Relaxed structures: amorphous SiO2/HfO2 with an oxide layer of 50% Mg and 50% Ta

Each slab has the added oxide between SiO2 below and HfO2 above. Learned potentials melted, quenched and relaxed it. DFT then relaxed only its middle, for up to 12 steps.

A slab (Hf24Mg4O110Si24Ta4), relaxed in r2SCAN:
166
Lattice="10.5 0 0 0 10.5 0 0 0 29" pbc="T T F"
O 3.967 4.629 5.175
O 3.258 1.998 5.41
O 1.226 3.705 5.466
O 4.621 7.228 5.508
Si 2.859 3.557 5.77
O 6.643 5.344 5.838
Si 5.016 5.669 5.922
O 9.648 1.973 6.238
O 9.304 4.615 6.218
O 6.356 9.007 6.172
O 3.869 9.921 6.227
O 8.404 7.239 6.276
Si 10.417 3.417 6.449
Si 4.815 8.59 6.442
O 8.76 9.915 6.399
Si 8.084 5.656 6.603
Si 3.644 0.997 6.657
Si 7.81 8.662 6.804
Si 8.967 0.831 7.187
O 5.014 1.647 7.245
O 2.965 3.715 7.381
O 4.716 5.544 7.5
O 7.546 1.38 7.745
O 2.458 1.23 7.799
O 0.539 3.223 7.967
O 4.599 8.04 7.971
O 8.011 5.58 8.231
O 2.336 6.853 8.155
Si 2.073 2.758 8.333
Si 6.07 1.26 8.392
Si 3.93 6.607 8.397
O 7.625 8.585 8.437
O 9.85 0.458 8.481
O 5.637 10.237 8.761
O 10.43 6.488 8.955
O 0.984 8.976 9.047
Si 1.23 7.375 9.235
Si 6.336 8.946 9.332
Si 9.051 5.742 9.482
O 5.92 2.247 9.602
Si 0.154 10.239 9.69
O 2.66 3.096 9.79
O 9.329 4.235 10.022
O 4.261 6.396 9.954
O 1.074 0.937 10.308
O 8.294 6.561 10.636
O 1.855 7.017 10.664
O 6.172 8.75 10.865
O 9.767 9.726 10.976
Si 6.068 2.237 11.215
Si 3.162 3.32 11.326
Si 3.24 6.392 11.256
O 7.407 3.042 11.518
Si 8.91 3.62 11.482
O 3.942 10.075 11.635
O 4.672 2.887 11.695
O 2.986 4.87 11.693
O 6.314 0.74 11.752
Si 0.845 1.624 11.792
O 9.981 2.472 11.81
Si 5.46 9.875 12.023
O 2.117 2.491 12.227
Si 7.973 6.187 12.234
O 8.892 4.837 12.52
O 3.637 7.282 12.507
O 6.445 6.089 12.562
Mg 2.722 9.064 12.649
Si 10.289 9.572 12.559
O 0.861 8.389 12.687
O 0.726 0.407 12.836
O 8.748 7.303 13.069
O 5.767 9.266 13.473
Mg 5.315 7.251 13.573
O 9.186 9.595 13.749
Mg 1.248 7.512 14.398
Si 8.919 8.098 14.468
O 2.619 8.85 14.645
O 3.122 1.297 15.22
O 8.952 2.248 15.296
O 10.14 7.528 15.297
O 7.518 8.065 15.286
Mg 6.506 9.904 15.336
O 6.055 1.776 15.432
O 5.058 6.768 15.409
O 4.192 4.012 15.736
O 7.367 4.667 15.897
Ta 2.818 10.128 15.971
Ta 4.339 2.392 16.311
Ta 7.421 2.877 16.273
O 4.668 9.79 16.338
O 0.843 10.363 16.298
Hf 6.587 6.546 16.387
O 8.312 10.323 16.407
Ta 9.791 1.048 16.57
O 0.264 2.431 17.636
O 5.795 2.828 17.732
O 8.307 2.135 17.774
O 2.847 0.151 17.949
O 3.169 2.747 17.925
O 5.986 5.551 18.045
O 6.458 8.065 17.964
O 10.004 5.313 18.054
O 2.78 5.364 18.131
O 2.715 8.229 18.08
O 6.329 0.127 18.275
O 9.802 8.218 18.308
O 9.82 0.182 18.358
Hf 1.054 4.287 18.422
Hf 4.643 9.505 18.483
Hf 8.072 9.513 18.53
Hf 4.493 4.394 18.61
Hf 1.012 9.418 18.598
Hf 9.747 6.642 19.624
Hf 2.818 1.564 19.677
Hf 6.434 1.679 19.657
Hf 9.678 1.807 19.669
Hf 6.379 6.787 19.729
Hf 2.767 6.857 19.675
O 1.165 0.448 19.912
O 4.51 0.502 19.871
O 8.014 5.758 19.881
O 8.08 0.458 20.006
O 1.087 5.687 19.978
O 1.04 3.023 20.06
O 4.601 3.026 20.12
O 4.5 5.745 20.075
O 4.577 8.253 20.052
O 7.911 8.285 20.137
O 8.037 2.955 20.157
O 1.139 8.218 20.165
O 2.805 1.862 21.791
O 6.301 1.863 21.79
O 9.8 1.861 21.787
O 2.804 7.112 21.79
O 6.297 7.112 21.792
O 9.802 7.111 21.787
O 2.805 4.389 21.983
O 6.299 4.389 21.984
O 9.804 4.387 21.982
O 2.805 9.638 21.983
O 6.3 9.64 21.981
O 9.802 9.639 21.982
Hf 1.054 3.273 22.27
Hf 4.552 3.271 22.274
Hf 8.051 3.273 22.271
Hf 1.053 8.524 22.268
Hf 4.553 8.521 22.272
Hf 8.052 8.524 22.271
Hf 2.805 0.608 23.374
Hf 6.303 0.609 23.374
Hf 9.803 0.611 23.371
Hf 2.804 5.858 23.373
Hf 6.301 5.857 23.375
Hf 9.804 5.858 23.37
O 1.049 1.904 23.744
O 4.556 1.902 23.75
O 8.055 1.903 23.746
O 8.054 7.15 23.741
O 1.05 7.152 23.74
O 4.552 7.151 23.748
O 1.056 4.71 23.797
O 4.551 4.708 23.805
O 8.052 4.709 23.797
O 1.055 9.963 23.795
O 4.553 9.959 23.801
O 8.052 9.96 23.797

A slab (Hf24Mg4O110Si24Ta4), relaxed in r2SCAN:
166
Lattice="10.5 0 0 0 10.5 0 0 0 29" pbc="T T F"
O 2.502 4.258 5.068
O 5.231 5.897 5.29
O 10.445 3.09 5.486
Si 3.899 4.96 5.717
O 7.493 2.953 5.912
O 7.966 6.501 5.947
O 4.702 3.563 6.045
Si 1.437 3.488 6.081
Si 9.06 3.06 6.427
Si 6.396 6.218 6.434
O 0.376 6.528 6.46
O 2.119 2.193 6.745
O 3.147 6.063 6.69
Si 6.14 3.351 6.794
Si 9.309 6.097 6.83
O 9.16 4.525 7.071
O 5.918 7.503 7.29
O 1.319 4.409 7.441
O 6.425 4.864 7.371
Si 1.668 5.991 7.38
O 9.197 1.808 7.46
O 5.834 2.175 7.864
O 5.696 10.062 8.028
O 3.481 0.656 8.11
Si 2.323 1.757 8.298
O 9.209 6.753 8.278
Si 6.169 8.598 8.449
Si 5.029 0.92 8.528
O 7.749 8.847 8.641
O 0.892 1.212 8.819
Si 9.854 1.72 8.943
O 1.892 6.64 8.86
Si 8.916 7.98 9.259
O 3.004 2.585 9.586
O 10.037 3.238 9.564
O 10.258 8.841 9.561
O 5.536 7.874 9.741
O 8.891 0.886 9.873
O 5.24 1.266 10.13
Si 1.92 6.305 10.447
O 1.182 4.926 10.742
O 8.348 7.635 10.74
Mg 7.318 1.14 10.845
Si 3.966 2.163 10.87
O 3.476 6.46 10.867
Si 10.499 3.831 10.992
Si 0.455 8.852 11.006
Si 4.651 7.566 11.054
O 1.573 9.962 11.138
O 1.081 7.409 11.311
O 4.029 9.029 11.33
O 9.158 4.484 11.692
O 4.489 3.298 11.805
O 3.389 1.025 11.938
O 7.227 9.966 11.932
Si 8.134 8.652 11.993
Si 2.934 9.975 12.023
O 0.551 2.78 12.053
O 5.581 7.019 12.249
O 9.79 9.146 12.241
O 7.514 2.409 12.398
Si 8.164 3.845 12.802
O 7.077 5.004 13.152
O 7.929 7.61 13.194
Si 6.689 6.565 13.345
O 2.753 9.351 13.494
O 0.634 0.397 13.621
Mg 4.191 2.763 13.646
Mg 7.079 0.949 13.684
Si 10.043 9.788 13.89
Hf 0.77 2.328 13.98
O 9.066 3.54 14.184
O 8.569 10.247 14.293
O 2.49 2.85 14.426
O 5.407 1.551 14.608
O 0.207 8.56 14.721
O 6.232 6.822 14.838
Ta 2.457 8.57 15.219
O 4.152 7.983 15.595
O 7.616 1.836 15.699
O 10.292 2.006 15.734
Si 8.936 2.826 15.707
O 1.599 7.034 15.94
Si 5.69 7.678 16.096
O 5.103 3.905 16.213
Mg 7.904 10.285 16.181
O 6.29 9.162 16.434
Ta 5.68 2.191 16.453
O 2.178 9.829 16.486
Ta 10.39 7.669 16.656
O 9.363 9.267 16.821
O 8.835 3.871 16.896
O 9.124 6.419 16.881
O 5.865 6.719 17.347
O 4.75 0.973 17.573
O 7.6 0.498 18.145
O 6.6 2.926 18.051
Hf 5.509 4.89 18.191
O 0.586 5.944 18.284
O 3.639 6.015 18.282
O 0.594 8.455 18.338
O 0.528 3.498 18.445
O 0.437 0.525 18.502
O 3.879 3.516 18.523
Ta 9.394 4.833 18.464
O 3.997 8.895 18.463
Hf 5.881 9.753 18.591
Hf 2.189 9.89 18.583
O 7.505 5.278 18.728
O 7.577 8.527 18.767
Hf 2.231 4.705 18.883
Hf 9.235 9.905 18.857
O 2.509 0.952 19.757
Hf 0.461 2.04 19.849
Hf 7.386 2.078 19.783
Hf 4.159 2.124 19.919
Hf 3.942 7.319 19.868
O 5.746 0.783 19.985
O 9.118 3.482 20.021
O 5.521 6.033 20.019
O 9.297 6.17 20.032
Hf 7.326 6.98 19.972
Hf 0.525 7.247 20.02
O 9.137 0.988 20.169
O 2.175 8.697 20.316
O 2.19 3.362 20.433
O 5.795 3.351 20.422
O 2.208 6.102 20.35
O 5.676 8.553 20.36
O 9.52 8.721 20.445
O 0.486 2.246 22.028
O 3.983 2.246 22.029
O 7.485 2.249 22.027
O 0.487 7.497 22.03
O 3.984 7.497 22.031
O 7.488 7.498 22.03
O 0.491 4.774 22.225
O 3.99 4.773 22.224
O 7.491 4.775 22.222
O 0.49 10.022 22.224
O 3.989 10.022 22.224
O 7.49 10.024 22.221
Hf 2.24 3.658 22.514
Hf 5.74 3.659 22.512
Hf 9.24 3.66 22.512
Hf 2.239 8.909 22.516
Hf 5.739 8.91 22.513
Hf 9.239 8.91 22.514
Hf 0.49 0.995 23.612
Hf 3.99 0.995 23.613
Hf 7.49 0.996 23.611
Hf 0.492 6.245 23.615
Hf 3.992 6.243 23.615
Hf 7.491 6.244 23.614
O 2.236 2.288 23.987
O 5.737 2.289 23.983
O 9.237 2.289 23.984
O 2.243 5.096 24.039
O 5.742 5.098 24.038
O 9.241 5.098 24.038
O 2.237 7.538 23.99
O 5.737 7.539 23.986
O 9.239 7.539 23.988
O 2.24 10.347 24.038
O 5.741 10.348 24.037
O 9.24 10.348 24.038

A slab (Hf24Mg4O110Si24Ta4), relaxed in r2SCAN:
166
Lattice="10.5 0 0 0 10.5 0 0 0 29" pbc="T T F"
O 4.016 4.548 5.355
O 9.2 5.596 5.426
O 5.059 8.904 5.435
O 1.372 5.433 5.474
O 3.246 7.139 5.534
O 6.581 5.103 5.561
O 7.426 7.683 5.6
O 5.934 2.507 5.718
O 7.062 10.428 5.673
O 8.515 2.015 5.822
O 2.529 9.743 5.813
Si 2.9 5.617 5.942
O 0.161 3.307 5.994
Si 5.436 4.038 6.026
Si 7.759 6.128 6.009
O 0.315 0.647 6.124
Si 0.003 4.905 6.147
Si 3.629 8.592 6.106
Si 6.535 8.962 6.101
Si 7.073 1.446 6.252
Si 9.963 1.967 6.524
Si 1.467 10.311 6.897
O 5.168 4.098 7.641
O 2.956 5.472 7.567
O 7.894 6.068 7.62
O 0.84 8.974 7.616
O 10.377 5.223 7.746
O 3.792 8.636 7.742
O 6.391 8.9 7.74
O 7.075 1.338 7.87
O 2.117 0.875 7.971
O 9.82 1.981 8.144
O 5.305 6.587 8.101
O 4.625 1.343 8.45
Si 4.356 5.309 8.365
Si 5.158 8.145 8.483
Si 9.157 5.873 8.599
Si 10.419 8.737 8.988
Si 6.173 1.542 9.135
O 9.651 7.297 9.144
Si 3.154 1.189 9.182
O 9.25 9.865 9.208
Si 8.698 2.862 9.314
O 6.982 2.93 9.545
O 8.94 4.49 9.535
O 3.901 4.987 9.851
O 6.786 0.371 10.126
O 3.008 2.554 10.079
O 5.301 8.308 10.079
O 1.019 8.73 10.157
O 2.997 0.009 10.276
Si 8.424 0.234 10.338
O 9.026 1.758 10.472
Si 3.45 3.865 10.91
Si 1.873 9.695 11.126
Si 5.556 7.829 11.604
O 8.704 10.007 11.748
O 0.769 0.221 11.791
O 4.713 6.464 11.848
O 4.761 3.813 11.927
O 2.237 4.313 11.905
O 7.087 7.361 12.039
O 2.556 8.829 12.273
O 5.125 8.928 12.678
Si 10.032 10.113 12.654
Si 4.966 5.193 12.802
O 10.426 8.624 13.147
O 6.813 0.61 13.544
Si 2.224 4.783 13.472
Si 7.328 6.738 13.54
O 6.373 5.369 13.614
O 1.284 6.102 13.667
O 8.864 6.333 13.847
O 3.772 5.193 13.9
O 9.629 0.542 13.97
Hf 2.886 9.097 14.194
Hf 5.76 9.619 14.434
O 1.612 0.181 14.465
Ta 10.422 7.226 14.507
O 4.08 0.157 14.598
O 1.841 3.663 14.562
O 6.955 7.825 14.686
Ta 7.936 1.124 14.923
Mg 2.769 1.817 15.064
O 7.465 2.809 15.425
O 4.336 8.12 15.351
O 1.482 8.339 15.455
O 9.555 8.741 15.59
Ta 0.28 10.456 15.821
O 7.011 10.282 15.945
Mg 5.86 3.774 15.973
O 4.3 2.547 16.124
Mg 1.545 4.742 16.213
O 0.185 6.242 16.163
O 9.245 0.94 16.458
O 1.268 1.59 16.492
Mg 7.799 8.418 16.455
O 5.66 5.441 17.024
O 2.657 6.133 17.188
Hf 4.52 7.13 17.164
Hf 1.139 7.632 17.471
O 9.91 3.42 17.586
O 0.636 9.774 17.57
O 2.452 3.688 17.707
O 6.204 8.276 17.707
O 2.983 8.528 17.847
O 6.293 3.026 17.88
Hf 4.242 2.246 18.051
Hf 8.27 2.308 18.215
O 9.64 7.906 18.165
Ta 0.905 2.473 18.266
O 4.878 0.415 18.549
O 7.84 0.352 18.757
O 2.506 1.27 18.797
O 7.824 5.822 19.033
O 10.135 1.314 19.108
Hf 6.116 4.805 19.055
O 0.904 6.223 19.139
Hf 2.674 5.086 19.241
O 4.461 6.102 19.169
Hf 6.269 9.597 19.203
Hf 9.714 9.841 19.227
Hf 2.91 9.877 19.299
O 4.378 3.573 19.657
Hf 9.431 6.59 19.659
O 7.893 3.318 19.809
O 1.204 3.573 19.833
O 8.131 8.569 19.903
O 4.521 8.828 19.917
O 1.037 8.98 19.853
O 2.751 4.827 21.437
O 6.253 4.829 21.436
O 9.751 4.827 21.435
O 2.75 10.08 21.448
O 6.253 10.079 21.446
O 9.749 10.079 21.451
O 2.751 2.299 21.635
O 6.248 2.3 21.636
O 9.749 2.3 21.637
O 2.751 7.553 21.64
O 6.25 7.552 21.64
O 9.751 7.552 21.641
Hf 1.001 3.414 21.918
Hf 4.5 3.413 21.92
Hf 7.999 3.414 21.918
Hf 1.001 8.667 21.933
Hf 4.501 8.665 21.93
Hf 8 8.666 21.931
Hf 2.75 0.83 23.03
Hf 6.25 0.828 23.029
Hf 9.749 0.832 23.032
Hf 2.75 6.075 23.023
Hf 6.25 6.075 23.023
Hf 9.75 6.074 23.023
O 1 1.975 23.447
O 7.998 1.975 23.448
O 1 4.779 23.393
O 4.501 4.779 23.393
O 8.003 4.78 23.393
O 1.001 10.034 23.408
O 4.504 10.031 23.404
O 7.998 10.033 23.407
O 4.498 1.973 23.451
O 1 7.219 23.452
O 4.499 7.219 23.453
O 7.998 7.22 23.451

A slab (Hf24Mg4O110Si24Ta4), relaxed in r2SCAN:
166
Lattice="10.5 0 0 0 10.5 0 0 0 29" pbc="T T F"
O 4.233 2.712 5.228
O 6.726 3.791 5.158
O 1.91 1.123 5.617
O 9.252 4.657 5.654
Si 5.255 3.833 5.843
O 4.84 5.424 5.822
O 0.233 6.815 5.971
O 0.331 9.541 5.993
Si 3.357 1.663 6.144
Si 7.985 3.82 6.186
O 4.16 0.255 6.372
O 8.543 8.26 6.447
O 8.288 2.269 6.504
Si 10.364 5.351 6.609
Si 10.164 8.204 6.606
Si 1.011 0.326 6.719
O 1.026 4.237 6.752
O 6.202 9.382 6.846
O 4.175 7.852 6.978
Si 4.406 6.244 7.187
Si 4.647 9.438 7.225
O 10.489 1.35 7.424
O 2.946 2.609 7.425
O 5.408 3.419 7.44
Si 7.622 9.087 7.499
O 7.623 4.59 7.576
O 3.037 5.492 7.578
Si 8.918 1.454 7.742
Si 2.288 4.052 7.753
O 8.337 10.475 7.836
O 1.908 10.267 7.943
O 9.9 5.67 8.142
O 10.433 8.205 8.22
Si 6.268 4.406 8.429
O 5.475 5.844 8.396
O 4.267 9.809 8.766
O 7.386 8.302 8.885
O 8.599 2.178 9.14
Si 10.288 6.881 9.147
Si 2.814 10.332 9.245
O 2.012 4.05 9.365
O 6.184 3.681 9.818
O 2.974 1.289 9.933
O 1.193 6.524 9.865
O 9.269 7.169 10.321
Si 7.741 7.683 10.371
O 2.144 9.379 10.379
Si 1.883 5.217 10.494
Si 8.758 1.904 10.736
O 6.916 6.341 10.765
O 10.275 2.341 11.076
O 3.327 5.708 11.093
O 8.525 0.385 11.17
Si 6.115 3.24 11.351
Si 3.374 1.613 11.46
O 4.827 2.275 11.59
O 7.635 2.715 11.61
O 0.983 4.6 11.695
O 7.593 8.633 11.657
Si 2.494 9.389 11.939
O 3.54 0.144 12.214
O 2.174 2.365 12.242
Si 0.69 3.084 12.192
O 5.824 4.479 12.299
Si 6.603 5.926 12.333
Si 3.793 6.55 12.394
O 3.108 8.012 12.429
Si 7.737 10.086 12.388
O 5.33 6.899 12.689
O 6.312 0.112 12.809
O 1.245 9.629 12.948
O 7.776 5.848 13.358
O 10.343 3.002 13.571
O 3.244 5.762 13.711
O 8.71 10.189 13.714
Mg 4.906 0.296 14.009
Mg 8.964 4.54 14.103
O 10.406 5.974 14.1
Mg 9.53 1.417 14.408
O 7.737 3.062 14.835
Ta 1.64 9.512 14.802
O 3.259 10.263 14.948
O 0.277 0.068 15.431
O 1.683 7.7 15.38
Ta 3.323 6.066 15.549
O 5.694 1.14 15.633
Mg 8.923 9.549 15.553
Ta 0.12 6.3 15.813
Ta 7.073 2.154 16.24
O 8.536 0.922 16.275
O 4.407 4.731 16.26
O 9.518 4.788 16.291
O 1.812 5.353 16.346
O 9.527 7.853 16.305
O 4.135 7.544 16.356
O 5.68 2.628 17.908
O 8.141 2.801 17.933
O 3.016 9.806 18.047
O 3.088 2.594 18.072
O 0.168 2.66 18.139
O 0.207 6.271 18.143
O 8.231 9.628 18.065
O 5.544 9.782 18.108
Hf 4.342 4.269 18.217
O 8.161 6.228 18.166
Hf 4.333 8.14 18.249
O 0.211 9.736 18.165
Hf 9.464 0.911 18.336
Hf 9.395 4.488 18.313
O 5.198 6.194 18.377
Hf 9.357 7.953 18.437
Hf 4.171 0.917 18.454
O 2.702 4.664 19.371
O 2.693 7.756 19.408
Hf 1.587 2.706 19.543
Hf 6.788 6.213 19.641
Hf 1.596 9.701 19.577
Hf 6.881 9.699 19.634
Hf 6.886 2.729 19.665
Hf 1.459 6.2 19.697
O 8.025 0.989 19.777
O 2.733 0.949 19.907
O 7.973 4.434 19.869
O 7.946 7.956 19.948
O 5.429 4.272 20.035
O 0.231 0.958 20.056
O 5.454 1.014 20.067
O 0.215 4.444 20.059
O 0.206 7.977 20.105
O 5.447 8.058 20.077
O 1.359 2.712 21.748
O 6.609 2.715 21.747
O 1.357 6.202 21.749
O 6.608 6.205 21.749
O 1.355 9.703 21.745
O 6.605 9.708 21.744
O 4.082 2.705 21.948
O 9.33 2.706 21.942
O 4.08 6.203 21.949
O 9.33 6.205 21.945
O 4.077 9.701 21.942
O 9.328 9.707 21.936
Hf 5.191 0.953 22.23
Hf 10.443 0.956 22.228
Hf 5.196 4.455 22.236
Hf 10.446 4.456 22.232
Hf 5.191 7.953 22.232
Hf 10.442 7.955 22.229
Hf 2.607 2.702 23.335
Hf 7.857 2.704 23.332
Hf 2.606 6.2 23.337
Hf 7.857 6.205 23.334
Hf 2.605 9.699 23.333
Hf 7.856 9.705 23.328
O 1.309 0.956 23.702
O 6.56 0.959 23.701
O 1.312 4.455 23.71
O 6.563 4.458 23.711
O 1.309 7.952 23.704
O 6.561 7.96 23.703
O 3.75 0.947 23.755
O 9.002 0.953 23.753
O 3.755 4.451 23.761
O 9.005 4.453 23.755
O 3.75 7.952 23.759
O 9.002 7.958 23.754

A slab (Hf24Mg4O110Si24Ta4), relaxed in r2SCAN:
166
Lattice="10.5 0 0 0 10.5 0 0 0 30" pbc="T T F"
O 2.177 1.953 5.466
O 4.917 3.121 5.728
O 10.025 1.533 5.884
O 7.594 2.522 5.98
O 1.139 9.95 5.986
O 7.888 10.375 6.113
Si 1.027 1.058 6.244
Si 3.613 2.255 6.239
O 4.228 0.771 6.413
Si 8.544 1.323 6.529
O 7.317 7.693 6.51
Si 6.32 3.353 6.565
O 6.665 4.953 6.572
O 0.892 7.412 6.725
O 9.104 5.886 6.846
O 3.289 8.769 6.864
Si 1.653 8.799 7.033
O 0.946 4.78 7.067
Si 7.343 9.203 7.113
Si 7.544 6.204 7.153
Si 0.102 6.146 7.374
Si 4.272 9.977 7.383
O 3.107 3.1 7.539
O 5.803 9.532 7.505
O 1.308 1.248 7.85
O 6.145 2.661 8.043
Si 2.081 4.221 8.074
O 8.712 1.345 8.173
O 3.034 5.487 8.43
O 8.376 9.32 8.393
O 1.35 9.315 8.575
O 7.179 6.339 8.732
O 3.615 0.023 8.768
Si 2.012 0.276 8.961
O 10.498 6.438 8.954
Si 8.544 0.18 9.297
Si 5.462 3.058 9.493
O 1.084 3.964 9.464
O 8.9 4.487 9.519
O 4.114 3.857 9.814
Si 10.372 5.07 9.808
Si 7.504 5.263 9.933
Si 3.66 5.443 10.004
O 7.177 0.19 10.088
O 5.099 1.683 10.237
O 6.565 3.989 10.184
O 9.723 0.211 10.438
O 1.755 0.762 10.469
O 4.686 6.529 10.522
Si 6.043 0.7 11.047
O 2.639 5.327 11.283
O 10.338 5.569 11.298
O 7.575 5.974 11.389
Si 0.448 0.629 11.45
O 5.229 9.939 11.64
Mg 1.78 3.607 11.765
O 6.713 1.553 12.217
O 0.289 2.061 12.183
Mg 3.795 6.745 12.338
O 0.76 10.019 12.637
O 3.09 8.645 12.745
Si 0.033 6.008 12.821
O 7.798 3.748 12.906
Si 7.714 5.372 12.881
O 0.735 7.44 12.944
O 0.849 4.695 13.279
Si 1.587 8.771 13.306
O 2.949 3.007 13.359
Si 6.925 2.491 13.48
O 9.062 6.017 13.512
Ta 4.989 9.527 13.45
O 5.269 7.703 13.776
O 6.46 5.608 13.852
Mg 9.925 2.286 13.954
O 6.637 10.057 14.052
O 3.96 0.547 14.188
O 5.489 2.726 14.22
Si 3.947 2.16 14.344
O 2.904 6.092 14.335
O 8.005 1.835 14.483
Hf 1.961 4.206 14.855
O 1.792 8.803 14.991
O 0.25 3.357 15.401
O 10.096 0.918 15.453
Ta 5.966 6.49 15.457
O 9.316 8.909 15.496
Hf 8.128 10.493 15.501
O 3.206 2.656 15.748
O 0.439 6.629 15.748
Ta 2.561 7.08 15.929
O 7.667 6.831 16.097
O 4.363 7.506 16.059
Mg 0.625 9.964 16.249
O 5.637 4.924 16.403
O 6.674 9.531 16.534
O 2.401 5.203 16.57
Ta 9.551 7.374 16.69
Hf 9.952 2.362 17.035
O 8.214 3.354 17.223
O 8.527 0.758 17.425
O 1.333 0.882 17.639
O 0.072 8.676 17.703
O 4.829 2.064 17.826
Hf 6.388 3.575 17.818
Hf 2.781 2.579 17.855
O 0.895 3.503 17.896
O 2.503 7.206 18.002
Si 6.755 8.892 17.992
O 10.123 6.285 18.267
O 5.648 7.763 18.279
O 8.106 8.037 18.432
Hf 1.541 5.327 18.468
O 3.112 4.186 18.949
O 6.579 4.947 19.133
O 6.602 10.084 19.128
Hf 8.301 0.811 19.438
O 10.006 1.921 19.438
Hf 4.906 0.804 19.457
O 3.963 9.572 19.525
Hf 0.983 0.344 19.601
O 6.668 2.188 19.594
O 2.914 1.6 19.656
Hf 6.607 6.762 19.717
Hf 10.085 7.796 19.773
Hf 3.133 7.85 19.887
O 9.584 9.832 19.902
O 1.4 8.94 20.126
O 1.354 6.379 20.247
O 4.685 6.506 20.358
O 8.505 6.533 20.395
O 1.31 3.798 21.178
O 4.823 3.788 21.249
O 8.364 3.844 21.21
O 1.177 1.246 21.417
O 4.888 1.289 21.397
O 8.314 1.347 21.455
Hf 3.074 2.878 21.606
Hf 6.616 2.899 21.663
Hf 10.065 2.86 21.671
O 3.068 7.277 22.033
O 6.57 7.276 22.027
O 10.083 7.272 22.032
Hf 1.34 5.739 22.231
Hf 4.84 5.742 22.23
Hf 8.345 5.74 22.23
O 10.089 4.749 22.737
O 3.089 4.753 22.728
O 6.59 4.756 22.727
O 3.073 9.847 22.709
O 6.579 9.848 22.698
O 10.073 9.843 22.712
Hf 4.82 0.448 23.247
Hf 1.319 0.445 23.257
Hf 8.322 0.447 23.258
O 3.079 1.783 23.412
O 6.577 1.783 23.414
O 10.08 1.779 23.43
Hf 3.076 8.179 23.838
Hf 6.577 8.184 23.833
Hf 10.079 8.175 23.84
O 1.33 6.925 23.977
O 4.83 6.928 23.971
O 8.33 6.93 23.968
O 4.832 9.37 24.55
O 1.325 9.365 24.558
O 8.319 9.368 24.558
